Relaxed structures from a DFT study of these cases:
- an O vacancy with added 2 H near the interface of Al2O3 on Si(001)
- an O vacancy near the interface of Al2O3 on Si(001)

They can include metastable forms and reference structures, such as a clean host or a free molecule. Learned potentials proposed many of the starting structures, and made any amorphous part.

A periodic cell (Al54H6O92Si104, charge +2), relaxed in r2SCAN:
256
Lattice="10.8885 0 0 0 10.8885 0 0.0498 0.3116 31.9149" pbc="T T T"
O 4.081 7.122 0.068
Si 0.231 5.377 0.5
Si 5.148 5.961 0.543
Si 6.034 10.422 0.499
Si 8.375 2.568 0.554
Si 2.606 3.257 0.594
Si 7.775 8.776 0.611
Si 10.7 0.423 0.671
Si 3.088 8.289 0.663
Si 6.876 1.339 1.839
Si 9.623 4.147 1.84
Si 1.432 6.997 1.77
Si 6.855 6.996 1.822
Si 1.455 1.601 1.864
Si 9.515 9.694 1.877
Si 4.109 4.385 1.952
Si 4.338 9.691 1.986
Si 5.522 2.857 3.108
Si 8.26 5.6 3.115
Si 0.066 8.324 3.144
Si 2.87 0.203 3.168
Si 8.231 0.142 3.328
Si 0.058 2.862 3.291
Si 2.722 5.681 3.288
Si 5.576 8.279 3.349
Si 6.889 4.231 4.484
Si 9.597 6.963 4.525
Si 1.453 9.705 4.492
Si 9.603 1.506 4.64
Si 4.18 1.559 4.556
Si 1.414 4.261 4.613
Si 4.139 6.971 4.638
Si 6.913 9.651 4.677
Si 0.109 0.136 5.921
Si 5.523 0.177 5.932
Si 2.806 2.893 5.927
Si 8.224 2.902 5.918
Si 0.055 5.625 5.932
Si 5.532 5.571 5.901
Si 2.784 8.364 5.925
Si 8.284 8.291 5.969
Si 1.452 1.511 7.281
Si 6.885 1.531 7.294
Si 4.176 4.237 7.277
Si 9.592 4.252 7.278
Si 6.886 6.932 7.285
Si 1.438 6.981 7.283
Si 4.159 9.702 7.278
Si 9.647 9.674 7.293
Si 2.812 0.155 8.64
Si 8.27 0.156 8.626
Si 0.067 2.874 8.621
Si 5.518 2.888 8.645
Si 2.818 5.606 8.621
Si 8.251 5.594 8.647
Si 5.525 8.326 8.62
Si 0.099 8.331 8.658
Si 4.162 1.516 9.987
Si 9.611 1.513 10.013
Si 1.439 4.238 9.965
Si 6.9 4.231 9.993
Si 4.181 6.96 9.993
Si 9.608 6.977 9.987
Si 1.467 9.682 10.007
Si 6.903 9.683 9.979
Si 5.563 0.187 11.322
Si 2.769 2.849 11.325
Si 0.089 5.619 11.314
Si 5.586 5.624 11.339
Si 0.106 0.147 11.358
Si 8.222 2.863 11.369
Si 2.815 8.307 11.357
Si 8.25 8.318 11.357
Si 4.209 4.199 12.576
Si 9.588 4.285 12.646
Si 4.219 9.694 12.633
Si 1.436 6.942 12.717
Si 9.629 9.67 12.701
Si 1.428 1.505 12.751
Si 6.882 1.505 12.774
Si 6.933 6.964 12.768
Si 2.891 5.531 13.919
Si 10.867 2.927 14.014
Si 5.571 8.405 14.039
Si 2.872 10.989 14.023
Si 5.454 2.905 14.069
Si 8.306 5.575 14.139
Si 0.046 8.286 14.098
Si 8.305 11.021 14.088
Si 4.179 6.96 15.238
Si 1.537 4.166 15.258
Si 6.833 4.256 15.449
Si 1.452 9.667 15.369
Si 4.153 1.475 15.462
Si 9.5 1.64 15.477
Si 6.96 9.687 15.487
Si 9.639 6.935 15.598
Si 0.508 0.647 16.403
Si 6.011 0.618 16.63
Si 2.245 2.325 16.57
Si 0.53 5.72 16.627
Si 5.732 5.94 16.646
Si 2.705 8.116 16.611
Si 7.587 2.469 16.776
Si 8.031 8.111 16.949
O 6.85 6.997 17.305
O 1.614 6.925 17.351
H 0.226 0.325 17.839
H 4.991 5.383 17.799
O 3.646 8.694 17.766
O 0.424 4.952 18.088
O 5.905 0.334 18.238
O 2.244 2.542 18.247
O 8.659 8.671 18.36
H 9.526 0.588 18.475
O 7.525 2.635 18.467
H 10.028 7.528 19.035
Al 1.397 6.37 19.166
O 9.012 0.519 19.302
Al 7.1 1.005 19.338
Al 1.812 1.11 19.322
Al 0.993 3.752 19.302
O 1.74 10.297 19.327
Al 3.805 8.601 19.46
O 10.491 6.895 19.624
O 0.385 2.107 19.729
O 2.382 4.898 19.707
O 7.795 5.322 19.76
O 5.387 4.694 19.938
O 5.345 7.695 19.866
O 2.208 7.78 19.963
Al 8.657 9.434 19.963
Al 7.029 3.607 20.175
Al 6.289 6.221 20.156
O 5.987 1.986 20.386
O 4.516 9.9 20.44
O 7.163 10.42 20.433
O 10.739 4.535 20.51
Al 9.371 5.665 20.452
Al 1.123 9.168 20.462
O 2.994 1.377 20.601
Al 9.849 1.599 20.617
Al 4.651 0.744 20.715
Al 3.834 4.538 20.726
O 10.262 9.438 20.716
O 8.584 2.745 20.923
Al 6.101 9.013 20.935
O 7.87 8.177 21.047
O 4.098 3.207 21.913
O 6.211 6.443 21.907
O 10.469 0.786 22.013
O 6.802 3.938 22.093
O 3.446 5.689 22.062
Al 2.674 2.147 22.184
O 1.537 3.517 22.184
O 9.091 5.396 22.192
O 1.392 9.349 22.218
Al 10.721 4.404 22.306
O 5.067 0.811 22.42
Al 5.718 2.534 22.533
Al 10.509 9.928 22.556
O 6.096 9.209 22.743
Al 8.322 3.105 22.832
Al 8.16 8.329 22.833
Al 4.754 6.542 22.857
O 7.349 1.665 23.079
Al 2.283 4.846 23.094
O 0.765 5.729 23.118
O 9.968 8.228 23.132
Al 6.665 10.938 23.092
Al 7.205 5.493 23.165
O 1.932 1.088 23.338
O 10.082 3.025 23.257
O 3.958 7.998 23.304
O 8.323 10.111 23.267
Al 2.42 8.794 23.503
Al 0.192 1.571 23.677
O 7.65 7.099 23.984
O 5.474 5.561 24.102
Al 10.874 7.03 24.065
O 5.357 2.812 24.272
O 8.017 4.288 24.291
Al 4.942 9.239 24.329
O 10.607 10.768 24.275
O 2.965 4.099 24.496
O 3.217 9.922 24.609
O 1.426 7.911 24.662
O 5.838 10.794 24.729
Al 4.7 4.276 24.932
Al 8.996 10.431 24.907
Al 2.124 0.457 25.114
Al 5.063 1.387 25.244
O 0.905 1.991 25.406
O 10.195 6.131 25.396
O 3.387 1.575 25.606
Al 8.805 5.051 25.644
O 5.593 8.219 25.647
Al 7.302 7.646 25.685
O 8.486 8.992 25.753
Al 2.206 3.131 25.956
O 8.469 0.589 26.228
Al 1.876 8.376 26.359
O 1.395 10.181 26.433
O 1.735 4.904 26.535
O 7.627 6.058 26.478
O 5.773 1.978 26.743
O 4.421 4.42 26.664
O 9.811 4.249 26.896
O 3.335 7.384 26.889
Al 0.215 5.684 27.006
O 0.643 7.482 27.24
Al 7.294 1.347 27.274
Al 3.192 5.632 27.264
Al 8.143 9.715 27.426
Al 5.081 8.078 27.455
O 2.754 2.782 27.674
O 7.126 8.26 27.665
Al 0.347 10.867 27.744
Al 4.613 2.853 27.812
O 9.873 9.719 27.987
Al 9.622 2.99 28.068
O 7.914 2.644 28.239
Al 7.49 6.574 28.216
O 6.998 10.85 28.287
O 10.526 1.505 28.375
O 5.56 6.54 28.353
O 4.592 9.443 28.354
O 9.275 6.946 28.634
Al 10.535 8.129 28.563
O 0.447 5.341 28.827
O 4.348 1.348 28.934
O 1.732 10.962 28.913
Al 2.611 1.594 28.96
O 5.514 3.768 29.055
O 3.184 5.255 29.075
Al 5.362 10.741 29.161
O 7.878 5.195 29.31
Al 4.928 5.389 29.508
Al 7.193 3.62 29.58
O 9.895 3.54 29.739
Al 1.687 4.508 29.745
Al 9.675 5.45 29.668
O 0.57 8.558 29.901
O 1.566 2.696 29.959
Al 10.781 2.027 30.19
Al 1.404 9.938 30.352
O 5.706 10.864 30.859
O 0.368 0.388 31.026
O 5.573 5.543 31.079
H 8.237 8.719 31.137
O 7.518 3.154 31.185
O 10.21 6.077 31.2
H 3.494 3.006 31.417
O 2.664 9.637 31.443
O 1.581 4.699 31.639
O 9.764 1.949 31.872

A periodic cell (Al54H6O92Si104, charge +2), relaxed in r2SCAN:
256
Lattice="10.8885 0 0 0 10.8885 0 0.0498 0.3116 31.9149" pbc="T T T"
O 4.084 7.122 0.066
Si 0.235 5.383 0.502
Si 5.153 5.962 0.543
Si 6.039 10.423 0.494
Si 8.38 2.573 0.552
Si 2.61 3.259 0.593
Si 7.779 8.775 0.609
Si 10.706 0.429 0.667
Si 3.092 8.29 0.66
Si 6.882 1.34 1.836
Si 9.627 4.149 1.839
Si 1.437 6.999 1.772
Si 6.858 6.997 1.823
Si 1.459 1.603 1.865
Si 9.521 9.695 1.871
Si 4.114 4.385 1.951
Si 4.343 9.692 1.982
Si 5.526 2.855 3.108
Si 8.263 5.599 3.116
Si 0.069 8.325 3.144
Si 2.874 0.201 3.167
Si 8.236 0.141 3.326
Si 0.061 2.862 3.292
Si 2.726 5.679 3.288
Si 5.578 8.278 3.348
Si 6.893 4.228 4.484
Si 9.601 6.961 4.525
Si 1.457 9.703 4.493
Si 9.607 1.503 4.641
Si 4.185 1.556 4.557
Si 1.418 4.26 4.615
Si 4.144 6.968 4.639
Si 6.917 9.649 4.676
Si 0.112 0.132 5.923
Si 5.527 0.172 5.935
Si 2.81 2.888 5.928
Si 8.227 2.898 5.92
Si 0.057 5.622 5.934
Si 5.535 5.566 5.902
Si 2.786 8.359 5.927
Si 8.287 8.287 5.969
Si 1.457 1.506 7.283
Si 6.889 1.525 7.298
Si 4.18 4.231 7.28
Si 9.594 4.247 7.281
Si 6.89 6.927 7.286
Si 1.44 6.977 7.287
Si 4.163 9.695 7.281
Si 9.651 9.667 7.294
Si 2.816 0.148 8.643
Si 8.275 0.147 8.629
Si 0.07 2.867 8.623
Si 5.52 2.88 8.649
Si 2.821 5.598 8.624
Si 5.528 8.316 8.623
Si 8.252 5.588 8.652
Si 0.099 8.325 8.663
Si 4.167 1.505 9.993
Si 9.619 1.502 10.015
Si 1.442 4.228 9.968
Si 6.901 4.223 9.999
Si 4.184 6.949 9.997
Si 9.609 6.968 9.994
Si 1.469 9.676 10.012
Si 6.907 9.674 9.981
Si 5.569 0.175 11.328
Si 2.768 2.834 11.329
Si 0.092 5.606 11.318
Si 5.581 5.607 11.349
Si 0.114 0.142 11.37
Si 8.227 2.849 11.367
Si 2.818 8.298 11.358
Si 8.25 8.312 11.364
Si 4.204 4.175 12.588
Si 9.597 4.261 12.647
Si 4.218 9.685 12.636
Si 1.44 6.933 12.716
Si 9.633 9.665 12.707
Si 1.437 1.497 12.773
Si 6.893 1.493 12.778
Si 6.928 6.954 12.77
Si 2.881 5.512 13.922
Si 10.868 2.913 14.04
Si 5.558 8.389 14.044
Si 2.885 10.976 14.045
Si 5.454 2.874 14.076
Si 8.308 5.556 14.12
Si 0.054 8.279 14.097
Si 8.319 11.022 14.102
Si 4.162 6.937 15.242
Si 1.528 4.169 15.287
Si 6.834 4.242 15.426
Si 1.454 9.658 15.382
Si 4.181 1.443 15.503
Si 9.513 1.629 15.522
Si 6.963 9.673 15.473
Si 9.643 6.911 15.568
Si 0.527 0.632 16.448
Si 2.267 2.323 16.568
Si 5.735 5.92 16.629
Si 2.686 8.087 16.62
Si 6.061 0.582 16.679
Si 0.51 5.728 16.663
Si 7.58 2.482 16.784
Si 8.038 8.084 16.895
O 6.858 6.978 17.281
O 1.569 6.939 17.397
O 3.681 8.66 17.733
H 5.014 5.354 17.79
H 0.281 0.299 17.887
O 0.35 4.985 18.14
O 2.286 2.578 18.244
O 6.036 0.254 18.294
O 8.658 8.688 18.285
O 7.441 2.728 18.458
H 9.258 10.861 18.757
Al 1.273 6.408 19.245
O 8.913 0.666 19.333
Al 1.86 1.115 19.285
Al 1.002 3.734 19.28
O 1.984 10.289 19.322
Al 7.125 1.107 19.366
Al 3.808 8.669 19.428
O 0.423 2.071 19.689
O 2.315 4.928 19.747
O 7.752 5.327 19.756
O 10.361 6.868 19.799
O 5.367 7.736 19.839
O 5.323 4.729 19.939
Al 9.315 8.326 19.852
O 2.222 7.788 19.973
Al 6.243 6.228 20.133
Al 6.954 3.638 20.159
O 5.916 2.043 20.355
Al 9.365 5.484 20.432
O 4.587 9.935 20.426
O 10.72 4.381 20.531
Al 1.281 9.233 20.482
O 2.984 1.418 20.612
Al 9.854 1.627 20.559
O 10.417 9.445 20.609
Al 4.632 0.786 20.724
Al 3.779 4.571 20.738
O 7.056 10.662 20.807
O 8.535 2.74 20.888
Al 6.137 9.01 20.918
H 7.991 10.456 20.927
O 7.939 8.248 21.007
O 4.073 3.254 21.934
O 6.226 6.494 21.885
O 10.471 0.792 21.964
O 6.768 3.971 22.077
O 3.43 5.731 22.076
Al 2.681 2.157 22.208
O 9.071 5.302 22.182
O 1.439 9.402 22.239
O 1.533 3.516 22.251
Al 10.732 4.369 22.333
O 5.011 0.856 22.434
Al 5.691 2.577 22.548
Al 10.538 9.951 22.521
O 6.151 9.17 22.739
Al 8.307 3.137 22.799
Al 4.76 6.578 22.842
Al 8.132 8.38 22.844
Al 6.653 10.969 23.006
O 7.316 1.707 23.061
Al 2.28 4.873 23.114
O 0.746 5.739 23.107
O 9.967 8.251 23.069
Al 7.205 5.508 23.156
O 8.33 10.158 23.234
O 1.934 1.078 23.341
O 10.057 2.999 23.263
O 3.976 8.039 23.291
Al 2.438 8.817 23.527
Al 0.196 1.573 23.666
O 7.68 7.108 23.974
Al 10.862 7.053 24.043
O 5.479 5.596 24.085
O 10.602 10.779 24.248
O 5.357 2.852 24.284
O 7.999 4.3 24.288
Al 4.964 9.256 24.335
O 2.976 4.141 24.514
O 1.419 7.925 24.651
O 3.232 9.924 24.65
O 5.852 10.814 24.682
Al 4.711 4.319 24.94
Al 8.985 10.471 24.879
Al 2.134 0.474 25.121
Al 5.077 1.404 25.225
O 0.914 2.004 25.401
O 10.19 6.151 25.381
O 3.4 1.593 25.592
Al 8.804 5.061 25.632
O 5.606 8.227 25.642
Al 7.317 7.658 25.682
O 8.484 9.021 25.717
Al 2.212 3.148 25.951
O 8.473 0.611 26.219
Al 1.88 8.394 26.352
O 1.389 10.197 26.427
O 1.733 4.918 26.538
O 7.631 6.069 26.473
O 5.779 1.988 26.733
O 4.435 4.452 26.672
O 9.815 4.266 26.887
O 3.339 7.399 26.882
Al 0.212 5.701 26.999
O 0.645 7.497 27.229
Al 7.302 1.368 27.27
Al 3.188 5.648 27.266
Al 5.088 8.091 27.448
Al 8.151 9.738 27.403
O 7.146 8.275 27.644
O 2.768 2.797 27.664
Al 0.35 10.883 27.741
Al 4.625 2.869 27.805
O 9.875 9.733 27.971
Al 9.629 3.009 28.064
O 7.92 2.664 28.235
Al 7.5 6.59 28.212
O 4.604 9.46 28.341
O 7.007 10.866 28.276
O 10.529 1.521 28.371
O 5.573 6.565 28.358
O 9.283 6.959 28.628
Al 10.538 8.147 28.552
O 0.452 5.359 28.823
O 4.358 1.363 28.93
O 1.74 10.979 28.906
Al 2.621 1.611 28.953
O 5.522 3.785 29.049
O 3.189 5.273 29.075
Al 5.372 10.756 29.154
O 7.886 5.212 29.309
Al 4.935 5.405 29.504
Al 7.2 3.637 29.58
O 9.903 3.556 29.736
Al 1.69 4.525 29.745
Al 9.683 5.466 29.668
O 1.572 2.712 29.947
O 0.575 8.579 29.885
Al 10.788 2.042 30.187
Al 1.415 9.953 30.345
O 5.714 10.869 30.853
O 0.381 0.402 31.021
O 5.579 5.547 31.077
H 8.239 8.715 31.135
O 7.525 3.163 31.182
O 10.219 6.09 31.201
H 3.494 3.007 31.415
O 2.67 9.636 31.436
O 1.585 4.705 31.639
O 9.769 1.955 31.866

A periodic cell (Al54H6O92Si104, charge +2), relaxed in r2SCAN:
256
Lattice="10.8885 0 0 0 10.8885 0 0.0498 0.3116 31.9149" pbc="T T T"
O 4.072 7.118 0.079
Si 8.377 2.567 0.547
Si 0.238 5.369 0.499
Si 5.141 5.957 0.546
Si 6.03 10.417 0.506
Si 2.605 3.248 0.594
Si 7.768 8.767 0.62
Si 10.699 0.422 0.659
Si 3.08 8.287 0.674
Si 6.876 1.337 1.84
Si 9.622 4.141 1.84
Si 1.427 6.988 1.781
Si 6.846 6.988 1.832
Si 1.449 1.594 1.867
Si 9.513 9.691 1.876
Si 4.104 4.377 1.957
Si 4.334 9.685 1.996
Si 5.515 2.846 3.115
Si 8.252 5.588 3.119
Si 2.859 0.192 3.175
Si 0.055 8.315 3.15
Si 8.225 0.133 3.333
Si 0.049 2.85 3.296
Si 2.715 5.668 3.297
Si 5.566 8.267 3.359
Si 6.881 4.22 4.493
Si 9.585 6.952 4.533
Si 1.442 9.693 4.501
Si 4.17 1.546 4.565
Si 9.595 1.494 4.65
Si 1.404 4.247 4.622
Si 4.13 6.958 4.65
Si 6.903 9.64 4.685
Si 0.096 0.12 5.933
Si 5.508 0.159 5.944
Si 2.793 2.875 5.939
Si 8.213 2.888 5.93
Si 0.04 5.609 5.941
Si 5.52 5.555 5.913
Si 2.769 8.347 5.936
Si 8.268 8.275 5.981
Si 1.439 1.492 7.298
Si 6.87 1.515 7.303
Si 4.163 4.219 7.289
Si 9.579 4.236 7.296
Si 6.871 6.915 7.301
Si 1.421 6.963 7.294
Si 4.141 9.683 7.296
Si 9.632 9.656 7.305
Si 8.252 0.138 8.636
Si 0.053 2.854 8.641
Si 2.798 5.583 8.633
Si 5.503 8.303 8.639
Si 2.791 0.131 8.664
Si 5.502 2.866 8.657
Si 8.234 5.575 8.668
Si 0.079 8.308 8.672
Si 4.148 1.495 10.004
Si 9.591 1.49 10.03
Si 1.426 4.216 9.987
Si 6.881 4.205 10.012
Si 4.153 6.932 10.011
Si 9.593 6.956 10.012
Si 1.438 9.655 10.031
Si 6.884 9.666 9.99
Si 5.545 0.163 11.341
Si 2.756 2.822 11.348
Si 0.071 5.59 11.34
Si 0.069 0.119 11.385
Si 8.207 2.838 11.391
Si 5.555 5.588 11.356
Si 2.779 8.27 11.378
Si 8.228 8.308 11.371
Si 4.188 4.167 12.618
Si 4.187 9.667 12.634
Si 9.574 4.252 12.678
Si 9.592 9.648 12.749
Si 1.403 1.477 12.763
Si 6.869 1.477 12.801
Si 1.405 6.909 12.757
Si 6.903 6.944 12.759
Si 10.868 2.897 14.048
Si 2.865 5.493 13.961
Si 5.52 8.358 14.029
Si 2.82 10.934 14.026
Si 5.454 2.866 14.106
Si 8.287 5.582 14.13
Si 10.892 8.257 14.139
Si 8.265 11.005 14.155
Si 1.519 4.133 15.318
Si 4.141 6.943 15.264
Si 6.813 4.294 15.443
Si 1.437 9.607 15.406
Si 4.083 1.443 15.453
Si 9.551 1.583 15.533
Si 6.926 9.581 15.499
Si 9.579 6.91 15.64
H 6.853 1.561 16.317
Si 0.519 0.564 16.492
Si 2.206 2.258 16.601
Si 0.493 5.726 16.635
Si 5.762 0.348 16.657
Si 5.672 5.917 16.674
Si 2.628 8.01 16.664
Si 7.849 2.724 16.84
Si 7.97 8.07 17.027
O 1.542 6.846 17.264
O 6.784 6.951 17.375
H 4.92 5.288 17.777
O 3.557 8.63 17.808
H 0.278 0.287 17.948
O 0.106 4.655 17.972
O 5.888 0.446 18.249
O 2.233 2.406 18.273
O 8.511 8.743 18.38
O 7.572 2.757 18.458
H 10.22 4.912 18.504
Al 1.136 3.611 19.324
O 8.873 0.575 19.433
Al 1.739 0.882 19.388
Al 7.149 1.007 19.38
Al 3.496 8.769 19.525
O 1.823 10.012 19.459
O 2.506 4.773 19.675
O 0.415 2.034 19.795
O 7.904 5.566 19.825
O 5.515 4.725 19.915
O 5.271 7.758 19.897
Al 8.658 9.618 19.92
Al 6.283 6.327 20.114
Al 7.219 3.77 20.218
Al 1.342 6.152 20.172
O 10.765 7.204 20.187
O 2.311 7.634 20.248
O 6.082 2.022 20.415
O 0.176 4.73 20.443
O 4.416 9.991 20.438
O 7.041 10.316 20.449
Al 0.869 8.832 20.486
O 2.969 1.344 20.578
Al 9.796 1.555 20.593
Al 4.67 0.822 20.706
Al 3.962 4.487 20.686
Al 9.15 6.548 20.732
O 10.208 9.685 20.764
Al 5.886 9.074 20.926
O 8.755 2.947 20.953
O 8.159 8.065 21.059
O 4.141 3.147 21.851
O 6.231 6.491 21.89
O 3.474 5.628 22.019
O 10.427 0.922 22.101
O 6.856 3.994 22.095
Al 2.669 2.13 22.156
O 1.544 3.492 22.198
Al 10.68 4.485 22.195
O 9.163 5.56 22.218
O 1.321 9.301 22.214
O 5.114 0.814 22.403
Al 5.785 2.544 22.486
Al 10.521 10.034 22.566
O 6.157 9.191 22.718
Al 4.747 6.56 22.802
Al 8.372 3.15 22.854
Al 8.155 8.4 22.865
O 7.397 1.695 23.028
O 0.836 5.807 22.978
Al 2.293 4.817 23.079
Al 6.696 10.959 23.066
Al 7.194 5.544 23.181
O 3.968 8.026 23.245
O 9.965 8.297 23.173
O 1.94 1.093 23.333
O 10.119 3.174 23.31
O 8.336 10.167 23.289
Al 2.41 8.805 23.462
Al 0.205 1.669 23.678
O 7.644 7.143 23.995
Al 10.898 7.053 24.008
O 5.461 5.592 24.069
O 5.385 2.826 24.234
O 8.007 4.334 24.291
Al 4.944 9.248 24.317
O 10.639 10.827 24.308
O 2.991 4.11 24.486
O 1.46 7.897 24.648
O 3.219 9.924 24.583
O 5.849 10.804 24.697
Al 4.728 4.288 24.908
Al 9.034 10.461 24.92
Al 2.12 0.466 25.089
Al 5.074 1.401 25.209
O 10.257 6.114 25.338
O 0.925 2.032 25.407
O 3.4 1.578 25.585
Al 8.84 5.084 25.621
O 5.596 8.242 25.648
Al 7.313 7.68 25.693
O 8.499 9.024 25.76
Al 2.238 3.141 25.946
O 8.488 0.614 26.237
Al 1.889 8.38 26.336
O 1.416 10.187 26.43
O 1.769 4.911 26.531
O 7.672 6.093 26.475
O 4.453 4.431 26.645
O 5.785 1.986 26.717
O 9.828 4.278 26.889
O 3.349 7.397 26.891
Al 0.247 5.691 26.977
O 0.647 7.49 27.219
Al 7.303 1.364 27.268
Al 3.223 5.642 27.253
Al 8.16 9.738 27.43
Al 5.088 8.094 27.455
O 2.785 2.792 27.664
O 7.136 8.282 27.665
Al 0.37 10.879 27.734
Al 4.638 2.864 27.796
Al 9.64 3.006 28.049
O 9.893 9.737 27.99
O 7.931 2.662 28.227
Al 7.511 6.595 28.213
O 5.577 6.551 28.346
O 7.012 10.871 28.293
O 10.548 1.521 28.361
O 4.604 9.45 28.371
Al 10.556 8.141 28.551
O 9.284 6.975 28.654
O 0.463 5.357 28.815
O 4.373 1.361 28.931
Al 2.636 1.607 28.949
O 1.752 10.977 28.912
O 5.536 3.779 29.044
O 3.204 5.262 29.067
Al 5.378 10.753 29.163
O 7.893 5.21 29.307
Al 4.947 5.397 29.499
Al 7.215 3.632 29.57
O 9.91 3.55 29.728
Al 1.702 4.52 29.73
Al 9.693 5.465 29.657
O 1.585 2.707 29.947
O 0.601 8.561 29.885
Al 10.798 2.037 30.172
Al 1.421 9.947 30.343
O 5.706 10.865 30.868
O 0.374 0.394 31.017
O 5.571 5.547 31.081
H 8.228 8.705 31.148
O 7.523 3.16 31.18
O 10.222 6.074 31.201
H 3.499 2.987 31.429
O 2.655 9.644 31.465
O 1.589 4.695 31.639
O 9.766 1.95 31.865
